Relaxed structures from a DFT study of these cases:
- an N vacancy with added O near the interface of pseudomorphic Al0.25Ga0.75N on GaN(0001)
- an N vacancy near the interface of pseudomorphic Al0.25Ga0.75N on GaN(0001)

They can include metastable forms and reference structures, such as a clean host or a free molecule. Learned potentials proposed many of the starting structures, and made any amorphous part.

A periodic cell (Al20Ga140N159O, net moment 1 μB), relaxed in r2SCAN:
320
Lattice="12.7344 0 0 0 11.0283 0 0 0 25.7721" pbc="T T T"
N -0.001 1.84 0.711
N 3.182 1.838 0.666
N 6.366 1.84 0.71
N 9.55 1.838 0.665
N 1.589 4.594 0.712
N 4.776 4.594 0.711
N 7.956 4.594 0.71
N 11.143 4.594 0.711
N -0.001 7.352 0.666
N 3.182 7.354 0.711
N 6.366 7.352 0.665
N 9.55 7.354 0.71
N 1.592 10.108 0.711
N 4.772 10.108 0.71
N 7.959 10.108 0.71
N 11.14 10.108 0.71
Ga 1.596 0.922 1.335
Ga 4.769 0.922 1.335
Ga 7.963 0.922 1.334
Ga 11.136 0.922 1.335
Ga 3.182 3.67 1.336
Ga 6.366 3.676 1.346
Ga 9.549 3.67 1.335
Ga 12.733 3.676 1.347
Ga 1.585 6.436 1.336
Ga 4.779 6.436 1.335
Ga 7.953 6.436 1.334
Ga 11.146 6.436 1.335
Ga 3.182 9.19 1.346
Ga 6.366 9.184 1.334
Ga 9.549 9.19 1.346
Ga 12.733 9.184 1.335
N 1.592 0.92 3.291
N 4.772 0.92 3.291
N 7.96 0.92 3.29
N 11.139 0.92 3.291
N -0.001 3.676 3.301
N 3.182 3.674 3.293
N 6.366 3.676 3.298
N 9.549 3.674 3.291
N 1.589 6.434 3.293
N 4.776 6.434 3.291
N 7.956 6.434 3.29
N 11.143 6.434 3.291
N 3.183 9.19 3.298
N 6.366 9.188 3.29
N 9.549 9.19 3.297
N 12.733 9.188 3.291
Ga 3.183 1.837 3.929
Ga 6.367 1.837 3.926
Ga 9.549 1.838 3.93
Ga 12.732 1.836 3.925
Ga 1.591 4.595 3.927
Ga 4.775 4.596 3.926
Ga 7.959 4.596 3.926
Ga 11.139 4.596 3.925
Ga 3.183 7.352 3.925
Ga 6.367 7.353 3.929
Ga 9.549 7.352 3.926
Ga 12.732 7.353 3.929
Ga 1.59 10.109 3.926
Ga 4.776 10.109 3.926
Ga 7.957 10.11 3.926
Ga 11.141 10.109 3.926
N 3.183 1.837 5.887
N 6.366 1.837 5.883
N 9.549 1.838 5.885
N 12.732 1.836 5.885
N 1.591 4.595 5.893
N 4.775 4.595 5.885
N 7.958 4.596 5.883
N 11.139 4.595 5.885
N 3.183 7.352 5.885
N 6.366 7.353 5.885
N 9.549 7.352 5.883
N 12.732 7.353 5.887
N 1.59 10.109 5.883
N 4.775 10.109 5.883
N 7.957 10.11 5.883
N 11.141 10.109 5.883
Ga 1.59 0.917 6.516
Ga 4.777 0.917 6.518
Ga 7.957 0.918 6.519
Ga 11.139 0.917 6.518
Ga 3.188 3.673 6.51
Ga 6.368 3.675 6.518
Ga 9.547 3.675 6.518
Ga 12.727 3.673 6.509
Ga 1.591 6.439 6.51
Ga 4.776 6.434 6.516
Ga 7.958 6.433 6.518
Ga 11.138 6.434 6.516
Ga 3.183 9.192 6.517
Ga 6.367 9.191 6.518
Ga 9.548 9.19 6.518
Ga 12.732 9.192 6.517
N 1.59 0.916 8.476
N 4.774 0.919 8.476
N 7.957 0.919 8.476
N 11.141 0.919 8.476
N 3.184 3.675 8.487
N 6.366 3.676 8.479
N 9.55 3.676 8.476
N 12.731 3.675 8.489
N 1.591 6.434 8.487
N 4.776 6.434 8.475
N 7.958 6.433 8.475
N 11.139 6.434 8.475
N -0.001 9.189 8.476
N 3.182 9.189 8.479
N 6.367 9.191 8.475
N 9.549 9.191 8.478
Ga 1.591 4.595 9.024
Ga 3.183 1.828 9.105
Ga 6.367 1.836 9.112
Ga 9.548 1.837 9.11
Ga 12.733 1.827 9.107
Ga 4.781 4.6 9.107
Ga 7.959 4.597 9.11
Ga 11.132 4.6 9.107
Ga 3.191 7.354 9.107
Ga 6.369 7.354 9.11
Ga 9.546 7.353 9.112
Ga 12.725 7.355 9.105
Ga 1.589 10.107 9.111
Ga 4.778 10.109 9.11
Ga 7.957 10.111 9.113
Ga 11.14 10.109 9.11
N 0.006 1.837 11.068
N 3.173 1.841 11.063
N 6.364 1.837 11.071
N 9.551 1.839 11.066
O 1.592 4.596 11.071
N 4.763 4.602 11.068
N 7.959 4.6 11.069
N 11.145 4.602 11.068
N 3.182 7.34 11.068
N 9.549 7.35 11.07
N 12.732 7.342 11.063
N 6.364 7.353 11.066
N 1.587 10.108 11.071
N 4.775 10.109 11.069
N 7.955 10.111 11.071
N 11.144 10.109 11.069
Ga 1.591 0.912 11.718
Ga 4.778 0.913 11.712
Ga 7.959 0.919 11.711
Ga 11.133 0.913 11.711
Ga 3.244 3.638 11.733
Ga 12.669 3.639 11.721
Ga 6.373 3.675 11.7
Ga 9.541 3.673 11.711
Ga 4.783 6.438 11.718
Ga 7.955 6.437 11.712
Ga 11.134 6.438 11.718
Ga 1.588 6.505 11.734
Ga 3.185 9.196 11.701
Ga 6.368 9.189 11.712
Ga 9.546 9.191 11.7
Ga 12.729 9.194 11.713
N 0.005 3.679 13.641
N 6.365 3.677 13.646
N 3.182 9.188 13.647
N 9.55 9.191 13.648
N 1.622 0.935 13.673
N 4.742 0.938 13.67
N 7.989 0.938 13.671
N 11.113 0.938 13.67
N 3.178 3.642 13.666
N 9.552 3.641 13.67
N 1.56 6.445 13.666
N 4.806 6.451 13.674
N 7.927 6.452 13.672
N 11.172 6.451 13.673
N -0.001 9.151 13.671
N 6.366 9.155 13.672
Ga 0 1.832 14.295
Al 3.182 1.831 14.282
Ga 6.367 1.838 14.291
Al 9.549 1.838 14.278
Ga 1.591 4.594 14.298
Ga 4.782 4.599 14.297
Ga 7.958 4.596 14.291
Ga 11.137 4.599 14.295
Ga 3.19 7.355 14.297
Al 6.369 7.355 14.279
Ga 9.547 7.355 14.292
Al 12.727 7.354 14.283
Ga 1.591 10.105 14.293
Ga 4.775 10.108 14.291
Ga 7.958 10.11 14.29
Ga 11.14 10.108 14.291
N 3.182 1.84 16.17
N 9.55 1.838 16.169
N -0.001 1.875 16.245
N 6.366 1.874 16.245
N 1.559 4.577 16.243
N 4.804 4.577 16.246
N 7.927 4.577 16.245
N 11.174 4.577 16.245
N 0 7.351 16.17
N 3.182 7.387 16.247
N 6.366 7.352 16.171
N 9.55 7.388 16.246
N 1.622 10.091 16.246
N 4.742 10.091 16.245
N 7.989 10.092 16.245
N 11.111 10.091 16.245
Al 6.367 3.675 16.848
Al 3.183 9.191 16.849
Al 9.549 9.191 16.848
Ga 1.597 0.922 16.854
Ga 4.769 0.922 16.852
Ga 7.964 0.922 16.851
Ga 11.134 0.922 16.852
Ga 3.183 3.668 16.855
Ga 9.549 3.668 16.852
Al 12.732 3.676 16.851
Ga 1.584 6.437 16.856
Ga 4.782 6.438 16.854
Ga 7.952 6.437 16.852
Ga 11.147 6.437 16.854
Ga 6.366 9.184 16.852
Ga 12.733 9.184 16.853
N -0.001 3.676 18.738
N 6.366 3.676 18.737
N 3.182 9.19 18.738
N 9.55 9.19 18.737
N 1.624 0.938 18.807
N 4.741 0.938 18.806
N 7.991 0.939 18.806
N 11.109 0.938 18.806
N 3.182 3.638 18.807
N 9.55 3.638 18.806
N 1.558 6.452 18.808
N 4.807 6.452 18.807
N 7.925 6.452 18.807
N 11.175 6.452 18.807
N -0.001 9.152 18.807
N 6.366 9.152 18.806
Ga -0.001 1.844 19.414
Al 3.183 1.838 19.412
Ga 6.367 1.845 19.413
Al 9.55 1.838 19.411
Ga 1.585 4.591 19.415
Ga 4.781 4.592 19.414
Ga 7.952 4.592 19.413
Ga 11.147 4.592 19.414
Al -0.001 7.352 19.413
Ga 3.183 7.359 19.414
Al 6.367 7.353 19.412
Ga 9.55 7.359 19.413
Ga 1.597 10.106 19.414
Ga 4.769 10.106 19.413
Ga 7.964 10.106 19.412
Ga 11.135 10.106 19.413
N 3.183 1.838 21.299
N 9.55 1.838 21.298
N -0.001 7.352 21.299
N 6.366 7.352 21.298
N -0.001 1.876 21.369
N 6.366 1.876 21.368
N 1.558 4.576 21.37
N 4.807 4.576 21.369
N 7.925 4.576 21.368
N 11.175 4.576 21.369
N 3.182 7.39 21.369
N 9.55 7.39 21.368
N 1.624 10.09 21.369
N 4.741 10.09 21.368
N 7.991 10.09 21.368
N 11.108 10.09 21.368
Ga 1.597 0.923 21.974
Ga 4.768 0.923 21.974
Ga 7.965 0.923 21.973
Ga 11.135 0.923 21.974
Ga 3.183 3.668 21.974
Al 6.366 3.676 21.974
Ga 9.55 3.668 21.973
Al 12.733 3.676 21.975
Ga 1.584 6.437 21.974
Ga 4.781 6.437 21.974
Ga 7.951 6.437 21.973
Ga 11.148 6.437 21.974
Al 3.182 9.19 21.974
Ga 6.366 9.183 21.973
Al 9.549 9.19 21.974
Ga 12.733 9.183 21.974
N 1.625 0.939 23.928
N 4.739 0.939 23.928
N 7.993 0.939 23.928
N 11.107 0.939 23.928
N 3.182 3.636 23.929
N 9.55 3.636 23.928
N -0.001 3.676 23.866
N 6.366 3.676 23.865
N 1.556 6.453 23.929
N 4.809 6.453 23.928
N 7.923 6.453 23.928
N 11.176 6.453 23.928
N -0.001 9.15 23.928
N 6.366 9.15 23.928
N 3.182 9.19 23.865
N 9.55 9.19 23.864
Ga -0.001 1.842 24.532
Al 3.183 1.838 24.54
Ga 6.366 1.842 24.531
Al 9.55 1.838 24.539
Ga 1.587 4.593 24.532
Ga 4.778 4.593 24.532
Ga 7.954 4.593 24.531
Ga 11.145 4.593 24.532
Al -0.001 7.352 24.54
Ga 3.183 7.356 24.532
Al 6.366 7.352 24.539
Ga 9.55 7.357 24.531
Ga 1.594 10.107 24.531
Ga 4.77 10.107 24.531
Ga 7.962 10.107 24.531
Ga 11.137 10.107 24.531

A periodic cell (Al20Ga140N159O, charge +1), relaxed in r2SCAN:
320
Lattice="12.7344 0 0 0 11.0283 0 0 0 25.7721" pbc="T T T"
N -0.001 1.841 0.715
N 3.183 1.839 0.67
N 6.367 1.841 0.714
N 9.55 1.839 0.668
N 1.59 4.595 0.716
N 4.776 4.595 0.715
N 7.957 4.595 0.714
N 11.144 4.595 0.715
N 0 7.353 0.67
N 3.183 7.355 0.715
N 6.366 7.353 0.668
N 9.55 7.355 0.714
N 1.593 10.109 0.715
N 4.773 10.109 0.714
N 7.96 10.109 0.713
N 11.14 10.109 0.714
Ga 1.596 0.923 1.336
Ga 4.77 0.923 1.335
Ga 7.963 0.923 1.334
Ga 11.136 0.923 1.335
Ga -0.001 3.677 1.348
Ga 3.183 3.671 1.337
Ga 6.367 3.677 1.347
Ga 9.55 3.671 1.335
Ga 1.586 6.437 1.336
Ga 4.78 6.437 1.335
Ga 7.953 6.437 1.334
Ga 11.147 6.437 1.335
Ga -0.001 9.185 1.335
Ga 3.183 9.191 1.347
Ga 6.367 9.185 1.334
Ga 9.55 9.191 1.346
N 1.593 0.921 3.296
N 4.773 0.921 3.295
N 7.96 0.921 3.293
N 11.14 0.921 3.295
N 0 3.677 3.306
N 3.182 3.675 3.298
N 6.366 3.677 3.302
N 9.55 3.675 3.295
N 1.589 6.435 3.298
N 4.777 6.435 3.296
N 7.956 6.435 3.293
N 11.144 6.435 3.296
N -0.001 9.189 3.295
N 3.183 9.191 3.302
N 6.367 9.189 3.293
N 9.55 9.191 3.301
Ga -0.001 1.837 3.925
Ga 3.184 1.838 3.929
Ga 6.367 1.838 3.925
Ga 9.55 1.839 3.929
Ga 1.592 4.596 3.927
Ga 4.775 4.597 3.925
Ga 7.959 4.597 3.925
Ga 11.14 4.597 3.925
Ga 3.184 7.353 3.925
Ga 6.367 7.354 3.928
Ga 9.549 7.353 3.925
Ga 12.733 7.354 3.929
Ga 1.59 10.11 3.925
Ga 4.777 10.111 3.925
Ga 7.958 10.111 3.925
Ga 11.142 10.111 3.925
N -0.001 1.838 5.889
N 3.184 1.839 5.891
N 6.367 1.839 5.886
N 9.55 1.839 5.888
N 1.592 4.596 5.897
N 4.775 4.596 5.889
N 7.959 4.597 5.886
N 11.141 4.596 5.889
N -0.001 7.353 5.891
N 3.183 7.353 5.889
N 6.367 7.354 5.887
N 9.55 7.353 5.885
N 1.591 10.11 5.886
N 4.776 10.11 5.886
N 7.958 10.111 5.885
N 11.142 10.11 5.886
Ga 1.591 0.917 6.514
Ga 4.778 0.918 6.516
Ga 7.958 0.919 6.516
Ga 11.139 0.918 6.515
Ga 3.189 3.674 6.509
Ga 6.369 3.676 6.515
Ga 9.547 3.676 6.515
Ga 12.728 3.674 6.508
Ga 1.592 6.44 6.509
Ga 4.778 6.436 6.515
Ga 7.959 6.435 6.516
Ga 11.138 6.436 6.514
Ga 3.184 9.193 6.515
Ga 6.368 9.192 6.516
Ga 9.549 9.191 6.516
Ga 12.732 9.194 6.515
N 1.591 0.917 8.476
N 4.775 0.92 8.476
N 7.958 0.921 8.475
N 11.142 0.92 8.476
N 3.183 3.677 8.491
N 6.366 3.677 8.478
N 9.55 3.677 8.476
N 12.733 3.676 8.493
N 1.591 6.433 8.49
N 4.776 6.434 8.475
N 7.958 6.434 8.475
N 11.14 6.435 8.475
N -0.001 9.19 8.476
N 3.183 9.19 8.478
N 6.367 9.192 8.475
N 9.55 9.192 8.477
Ga 1.592 4.596 9.017
Ga -0.001 1.826 9.104
Ga 3.183 1.828 9.102
Ga 6.368 1.837 9.109
Ga 9.548 1.838 9.107
Ga 4.783 4.602 9.104
Ga 7.959 4.599 9.107
Ga 11.131 4.602 9.104
Ga 3.192 7.356 9.104
Ga 6.37 7.356 9.107
Ga 9.546 7.355 9.109
Ga 12.724 7.357 9.102
Ga 1.59 10.107 9.108
Ga 4.779 10.11 9.107
Ga 7.957 10.112 9.109
Ga 11.14 10.11 9.107
N 0.009 1.84 11.064
N 3.172 1.843 11.059
N 6.364 1.838 11.067
N 9.553 1.841 11.062
O 1.593 4.596 11.068
N 4.762 4.603 11.065
N 7.96 4.601 11.066
N 11.149 4.603 11.064
N 0 7.34 11.059
N 3.183 7.338 11.065
N 6.365 7.354 11.062
N 9.551 7.351 11.067
N 1.589 10.108 11.067
N 4.774 10.11 11.065
N 7.956 10.113 11.067
N 11.147 10.11 11.065
Ga 1.592 0.91 11.716
Ga 4.779 0.914 11.71
Ga 7.96 0.92 11.709
Ga 11.134 0.914 11.709
Ga 3.25 3.636 11.732
Ga 12.666 3.637 11.719
Ga 6.375 3.675 11.698
Ga 9.541 3.674 11.709
Ga 4.786 6.44 11.716
Ga 7.957 6.439 11.71
Ga 11.134 6.44 11.716
Ga 1.59 6.511 11.732
Ga 3.186 9.196 11.699
Ga 6.369 9.191 11.71
Ga 9.547 9.192 11.698
Ga 12.73 9.194 11.71
N 0.006 3.681 13.633
N 6.364 3.678 13.641
N 3.182 9.188 13.641
N 9.55 9.192 13.642
N 1.622 0.936 13.667
N 4.741 0.939 13.664
N 7.989 0.939 13.665
N 11.114 0.939 13.664
N 3.176 3.644 13.657
N 9.552 3.642 13.664
N 1.56 6.443 13.658
N 4.806 6.452 13.668
N 7.927 6.452 13.666
N 11.172 6.452 13.667
N 0 9.152 13.665
N 6.366 9.156 13.666
Ga 0 1.832 14.294
Al 3.182 1.832 14.28
Ga 6.367 1.839 14.289
Al 9.55 1.839 14.275
Ga 1.591 4.595 14.298
Ga 4.782 4.6 14.295
Ga 7.958 4.598 14.29
Ga 11.136 4.6 14.294
Ga 3.191 7.356 14.296
Al 6.37 7.356 14.277
Ga 9.547 7.356 14.291
Al 12.727 7.354 14.28
Ga 1.591 10.106 14.292
Ga 4.776 10.109 14.29
Ga 7.959 10.111 14.289
Ga 11.14 10.109 14.29
N 3.182 1.841 16.165
N 9.551 1.839 16.165
N 0 1.877 16.239
N 6.366 1.875 16.239
N 1.56 4.578 16.238
N 4.804 4.577 16.24
N 7.927 4.578 16.24
N 11.175 4.577 16.239
N 0.001 7.351 16.165
N 3.181 7.388 16.241
N 6.366 7.353 16.166
N 9.551 7.389 16.241
N 1.622 10.092 16.241
N 4.742 10.092 16.24
N 7.989 10.092 16.24
N 11.112 10.092 16.24
Al 6.367 3.676 16.847
Al 3.183 9.192 16.848
Al 9.55 9.191 16.847
Ga 1.597 0.923 16.853
Ga 4.769 0.923 16.852
Ga 7.965 0.923 16.851
Ga 11.134 0.923 16.852
Ga 3.184 3.669 16.856
Ga 9.549 3.668 16.852
Al 12.733 3.676 16.85
Ga 1.584 6.438 16.857
Ga 4.782 6.438 16.854
Ga 7.952 6.438 16.852
Ga 11.148 6.438 16.853
Ga -0.001 9.184 16.853
Ga 6.367 9.184 16.852
N 0 3.677 18.735
N 6.366 3.677 18.734
N 3.182 9.19 18.735
N 9.55 9.191 18.735
N 1.624 0.939 18.804
N 4.741 0.939 18.803
N 7.991 0.939 18.803
N 11.109 0.939 18.803
N 3.182 3.639 18.805
N 9.55 3.639 18.803
N 1.558 6.452 18.805
N 4.807 6.453 18.804
N 7.925 6.453 18.804
N 11.175 6.453 18.804
N -0.001 9.152 18.804
N 6.366 9.153 18.804
Ga -0.001 1.845 19.415
Al 3.183 1.838 19.413
Ga 6.367 1.846 19.414
Al 9.55 1.839 19.412
Ga 1.585 4.592 19.417
Ga 4.781 4.593 19.415
Ga 7.952 4.593 19.414
Ga 11.147 4.593 19.415
Al -0.001 7.353 19.413
Ga 3.183 7.36 19.415
Al 6.367 7.353 19.412
Ga 9.55 7.36 19.414
Ga 1.597 10.106 19.415
Ga 4.769 10.107 19.414
Ga 7.964 10.107 19.413
Ga 11.136 10.106 19.414
N 3.183 1.839 21.299
N 9.55 1.839 21.298
N -0.001 7.353 21.299
N 6.366 7.353 21.298
N -0.001 1.877 21.369
N 6.366 1.877 21.368
N 1.558 4.577 21.37
N 4.807 4.577 21.369
N 7.925 4.577 21.368
N 11.175 4.577 21.369
N 3.183 7.391 21.369
N 9.55 7.391 21.368
N 1.624 10.091 21.369
N 4.741 10.091 21.368
N 7.991 10.091 21.368
N 11.109 10.091 21.368
Ga 1.598 0.924 21.976
Ga 4.768 0.923 21.975
Ga 7.965 0.924 21.974
Ga 11.135 0.923 21.975
Al -0.001 3.677 21.976
Ga 3.183 3.669 21.976
Al 6.366 3.677 21.975
Ga 9.55 3.669 21.975
Ga 1.584 6.438 21.976
Ga 4.781 6.438 21.975
Ga 7.952 6.438 21.974
Ga 11.148 6.438 21.975
Ga -0.001 9.183 21.975
Al 3.183 9.191 21.976
Ga 6.366 9.183 21.974
Al 9.55 9.191 21.975
N 1.626 0.94 23.931
N 4.74 0.94 23.93
N 7.993 0.94 23.93
N 11.107 0.94 23.93
N 3.183 3.637 23.931
N 9.55 3.637 23.93
N -0.001 3.677 23.868
N 6.366 3.677 23.867
N 1.556 6.454 23.931
N 4.809 6.454 23.931
N 7.923 6.454 23.93
N 11.177 6.454 23.931
N -0.001 9.151 23.931
N 3.183 9.191 23.868
N 6.366 9.151 23.93
N 9.55 9.191 23.867
Ga -0.001 1.843 24.533
Al 3.183 1.839 24.542
Ga 6.367 1.843 24.532
Al 9.55 1.839 24.541
Ga 1.587 4.594 24.534
Ga 4.778 4.594 24.533
Ga 7.954 4.594 24.532
Ga 11.146 4.594 24.533
Al -0.001 7.353 24.542
Ga 3.183 7.357 24.533
Al 6.367 7.353 24.541
Ga 9.55 7.357 24.532
Ga 1.595 10.108 24.533
Ga 4.771 10.108 24.532
Ga 7.962 10.108 24.531
Ga 11.138 10.108 24.532

A periodic cell (Al20Ga140N159O, charge +1), relaxed in HSE06:
320
Lattice="12.7344 0 0 0 11.0283 0 0 0 25.7721" pbc="T T T"
N -0.001 1.84 0.715
N 3.182 1.838 0.671
N 6.366 1.84 0.714
N 9.55 1.838 0.669
N 1.589 4.594 0.716
N 4.776 4.594 0.715
N 7.956 4.594 0.714
N 11.144 4.594 0.715
N -0.001 7.352 0.671
N 3.182 7.354 0.715
N 6.366 7.352 0.669
N 9.55 7.354 0.714
N 1.592 10.108 0.715
N 4.772 10.108 0.714
N 7.96 10.108 0.713
N 11.139 10.108 0.714
Ga 1.595 0.922 1.334
Ga 4.77 0.921 1.333
Ga 7.962 0.921 1.333
Ga 11.136 0.921 1.333
Ga 3.182 3.67 1.335
Ga 6.366 3.676 1.346
Ga 9.549 3.67 1.333
Ga 12.733 3.676 1.348
Ga 1.586 6.436 1.335
Ga 4.779 6.436 1.334
Ga 7.953 6.436 1.333
Ga 11.146 6.436 1.333
Ga 3.182 9.19 1.346
Ga 6.366 9.185 1.333
Ga 9.549 9.19 1.346
Ga 12.733 9.185 1.333
N 1.592 0.92 3.296
N 4.772 0.92 3.295
N 7.959 0.92 3.293
N 11.139 0.92 3.295
N -0.001 3.676 3.306
N 3.182 3.674 3.298
N 6.366 3.676 3.302
N 9.549 3.674 3.294
N 1.588 6.433 3.298
N 4.776 6.434 3.296
N 7.956 6.434 3.293
N 11.143 6.434 3.295
N 3.182 9.19 3.303
N 6.366 9.188 3.293
N 9.549 9.19 3.301
N 12.733 9.188 3.295
Ga 3.183 1.837 3.928
Ga 6.366 1.837 3.924
Ga 9.549 1.838 3.928
Ga 12.732 1.836 3.924
Ga 1.591 4.595 3.927
Ga 4.774 4.596 3.924
Ga 7.958 4.596 3.924
Ga 11.139 4.596 3.924
Ga 3.183 7.352 3.924
Ga 6.367 7.353 3.927
Ga 9.548 7.352 3.924
Ga 12.732 7.353 3.928
Ga 1.59 10.109 3.924
Ga 4.776 10.109 3.924
Ga 7.957 10.11 3.924
Ga 11.141 10.109 3.924
N 3.183 1.838 5.892
N 6.366 1.838 5.886
N 9.549 1.838 5.888
N 12.732 1.837 5.89
N 1.591 4.595 5.899
N 4.774 4.595 5.89
N 7.958 4.596 5.886
N 11.14 4.595 5.889
N 3.182 7.352 5.89
N 6.366 7.352 5.887
N 9.549 7.352 5.885
N 12.733 7.352 5.891
N 1.59 10.109 5.887
N 4.775 10.109 5.886
N 7.957 10.11 5.885
N 11.141 10.109 5.886
Ga 1.59 0.916 6.514
Ga 4.777 0.917 6.515
Ga 7.957 0.918 6.516
Ga 11.138 0.917 6.515
Ga 3.188 3.673 6.508
Ga 6.369 3.675 6.515
Ga 9.546 3.675 6.515
Ga 12.727 3.673 6.508
Ga 1.591 6.439 6.508
Ga 4.777 6.435 6.514
Ga 7.958 6.434 6.515
Ga 11.137 6.434 6.514
Ga 3.183 9.193 6.514
Ga 6.367 9.191 6.515
Ga 9.548 9.19 6.515
Ga 12.732 9.193 6.515
N 1.59 0.917 8.477
N 4.774 0.919 8.477
N 7.957 0.92 8.476
N 11.141 0.919 8.477
N 3.182 3.676 8.492
N 6.365 3.676 8.479
N 9.55 3.676 8.477
N 12.733 3.676 8.494
N 1.59 6.432 8.491
N 4.775 6.433 8.476
N 7.958 6.433 8.476
N 11.139 6.434 8.476
N 3.182 9.189 8.479
N 6.366 9.191 8.476
N 9.549 9.191 8.478
N 12.733 9.19 8.477
Ga 1.591 4.595 9.015
Ga 3.183 1.827 9.102
Ga 6.367 1.836 9.109
Ga 9.547 1.837 9.107
Ga 12.732 1.826 9.104
Ga 4.782 4.601 9.104
Ga 7.959 4.598 9.107
Ga 11.13 4.601 9.104
Ga 3.192 7.355 9.104
Ga 6.369 7.355 9.106
Ga 9.546 7.354 9.109
Ga 12.723 7.356 9.102
Ga 1.589 10.106 9.108
Ga 4.778 10.109 9.107
Ga 7.956 10.111 9.11
Ga 11.139 10.109 9.107
N 0.009 1.84 11.066
N 3.172 1.843 11.061
N 6.363 1.838 11.069
N 9.552 1.84 11.063
O 1.593 4.596 11.07
N 4.761 4.602 11.067
N 7.96 4.6 11.067
N 11.148 4.602 11.066
N -0.001 7.34 11.061
N 3.181 7.337 11.067
N 6.365 7.353 11.063
N 9.551 7.35 11.068
N 1.588 10.107 11.069
N 4.774 10.109 11.067
N 7.955 10.112 11.068
N 11.146 10.109 11.067
Ga 1.592 0.91 11.716
Ga 4.778 0.913 11.71
Ga 7.959 0.92 11.709
Ga 11.133 0.913 11.71
Ga 3.25 3.634 11.733
Ga 12.665 3.636 11.72
Ga 6.374 3.675 11.698
Ga 9.541 3.673 11.71
Ga 4.785 6.44 11.716
Ga 7.956 6.438 11.711
Ga 11.134 6.44 11.716
Ga 1.588 6.511 11.733
Ga 3.186 9.196 11.699
Ga 6.369 9.19 11.71
Ga 9.546 9.192 11.698
Ga 12.729 9.193 11.711
N 0.006 3.68 13.634
N 6.364 3.677 13.642
N 3.181 9.187 13.643
N 9.55 9.191 13.644
N 1.62 0.935 13.668
N 4.741 0.938 13.665
N 7.988 0.938 13.667
N 11.114 0.938 13.666
N 3.175 3.645 13.659
N 9.552 3.643 13.666
N 1.561 6.442 13.659
N 4.804 6.451 13.669
N 7.928 6.451 13.668
N 11.171 6.45 13.669
N 0 9.152 13.666
N 6.365 9.157 13.668
Ga 0 1.833 14.296
Al 3.181 1.831 14.28
Ga 6.367 1.84 14.291
Al 9.549 1.838 14.276
Ga 1.589 4.593 14.301
Ga 4.783 4.599 14.297
Ga 7.956 4.596 14.291
Ga 11.137 4.599 14.296
Ga 3.19 7.356 14.297
Al 6.369 7.355 14.278
Ga 9.546 7.357 14.293
Al 12.727 7.353 14.281
Ga 1.592 10.104 14.293
Ga 4.774 10.108 14.291
Ga 7.959 10.11 14.29
Ga 11.139 10.107 14.291
N 3.182 1.84 16.167
N 9.551 1.838 16.166
N 0 1.875 16.241
N 6.366 1.873 16.241
N 1.56 4.577 16.241
N 4.803 4.577 16.242
N 7.928 4.577 16.242
N 11.174 4.577 16.241
N 0.001 7.351 16.167
N 3.181 7.386 16.243
N 6.366 7.352 16.168
N 9.551 7.387 16.243
N 1.621 10.092 16.242
N 4.743 10.092 16.242
N 7.988 10.092 16.242
N 11.112 10.092 16.242
Al 6.367 3.675 16.848
Al 3.183 9.191 16.849
Al 9.549 9.191 16.848
Ga 1.598 0.923 16.854
Ga 4.768 0.923 16.853
Ga 7.965 0.923 16.852
Ga 11.133 0.923 16.853
Ga 3.184 3.667 16.858
Ga 9.549 3.666 16.853
Al 12.732 3.676 16.852
Ga 1.583 6.438 16.858
Ga 4.783 6.438 16.855
Ga 7.951 6.438 16.853
Ga 11.148 6.438 16.854
Ga -0.001 9.182 16.854
Ga 6.366 9.182 16.852
N -0.001 3.676 18.738
N 6.365 3.676 18.736
N 3.182 9.19 18.737
N 9.55 9.19 18.736
N 1.623 0.938 18.805
N 4.741 0.938 18.805
N 7.99 0.938 18.804
N 11.11 0.938 18.805
N 3.182 3.639 18.807
N 9.55 3.639 18.805
N 1.558 6.451 18.807
N 4.806 6.452 18.806
N 7.926 6.452 18.805
N 11.174 6.452 18.805
N -0.001 9.152 18.805
N 6.366 9.153 18.805
Ga -0.001 1.845 19.416
Al 3.183 1.837 19.414
Ga 6.366 1.846 19.414
Al 9.55 1.838 19.412
Ga 1.584 4.591 19.418
Ga 4.782 4.591 19.416
Ga 7.951 4.591 19.414
Ga 11.148 4.591 19.415
Ga 3.183 7.36 19.416
Al 6.367 7.353 19.412
Ga 9.55 7.36 19.414
Al 12.733 7.352 19.414
Ga 1.598 10.105 19.415
Ga 4.768 10.105 19.414
Ga 7.965 10.105 19.414
Ga 11.134 10.105 19.414
N 3.182 1.838 21.301
N 9.55 1.838 21.299
N -0.001 7.352 21.301
N 6.366 7.352 21.3
N -0.001 1.875 21.37
N 6.366 1.875 21.369
N 1.558 4.576 21.371
N 4.806 4.576 21.37
N 7.926 4.576 21.369
N 11.174 4.576 21.37
N 3.182 7.389 21.37
N 9.55 7.389 21.369
N 1.623 10.091 21.369
N 4.742 10.09 21.369
N 7.99 10.091 21.369
N 11.109 10.09 21.369
Ga 1.598 0.923 21.976
Ga 4.767 0.923 21.975
Ga 7.966 0.923 21.974
Ga 11.134 0.923 21.975
Ga 3.183 3.667 21.976
Al 6.366 3.676 21.976
Ga 9.549 3.667 21.975
Al 12.733 3.676 21.977
Ga 1.583 6.437 21.976
Ga 4.782 6.437 21.975
Ga 7.95 6.437 21.974
Ga 11.149 6.437 21.975
Ga -0.001 9.181 21.975
Al 3.182 9.19 21.976
Ga 6.366 9.181 21.974
Al 9.55 9.19 21.975
N 1.625 0.939 23.931
N 4.74 0.939 23.931
N 7.992 0.939 23.93
N 11.107 0.939 23.931
N 3.182 3.636 23.932
N 9.55 3.636 23.93
N -0.001 3.676 23.869
N 6.366 3.676 23.868
N 1.556 6.452 23.932
N 4.808 6.453 23.931
N 7.923 6.453 23.93
N 11.176 6.452 23.931
N -0.001 9.15 23.931
N 3.182 9.19 23.869
N 6.366 9.15 23.93
N 9.55 9.19 23.868
Al 3.182 1.838 24.542
Ga 6.366 1.843 24.531
Al 9.55 1.838 24.541
Ga 12.733 1.843 24.532
Ga 1.586 4.592 24.533
Ga 4.779 4.592 24.532
Ga 7.953 4.592 24.531
Ga 11.146 4.592 24.532
Al -0.001 7.352 24.542
Ga 3.182 7.357 24.532
Al 6.366 7.352 24.541
Ga 9.55 7.357 24.531
Ga 1.595 10.106 24.532
Ga 4.77 10.106 24.531
Ga 7.962 10.107 24.531
Ga 11.137 10.106 24.531
